Relaxed structures from a DFT study of Hf(OEt)4 adsorbed on hydroxylated monoclinic ZrO2(-111), with 4.5 bridging OH per nm²

They can include metastable forms and reference structures, such as a clean host or a free molecule. Learned potentials proposed many of the starting structures, and made any amorphous part.

The free adsorbate (C8H20HfO4), relaxed in r2SCAN+rVV10:
33
C8H20HfO4
Hf 0.409 -0.414 -0.362
C 0.035 -4.12 -1.661
C 1.139 -3.155 -2.046
O 0.992 -1.926 -1.397
H 0.163 -5.077 -2.171
H 0.042 -4.298 -0.584
H -0.94 -3.711 -1.933
H 2.118 -3.58 -1.788
H 1.134 -2.99 -3.13
C 0.332 3.349 -1.069
C -0.192 2.319 -2.051
O -0.094 1.024 -1.532
H 1.376 3.145 -0.825
H -0.248 3.321 -0.144
H 0.264 4.356 -1.487
H 0.372 2.372 -2.99
H -1.241 2.527 -2.292
C -3.096 0.47 0.921
C -2.391 -0.825 1.277
O -1.114 -0.884 0.707
H -2.527 1.326 1.29
H -3.193 0.565 -0.162
H -4.094 0.502 1.363
H -2.977 -1.683 0.928
H -2.298 -0.918 2.366
C 1.536 1.383 2.857
C 2.5 0.72 1.892
O 1.828 0.179 0.791
H 1.003 2.197 2.361
H 0.802 0.66 3.217
H 2.069 1.794 3.717
H 3.238 1.449 1.534
H 3.054 -0.078 2.4
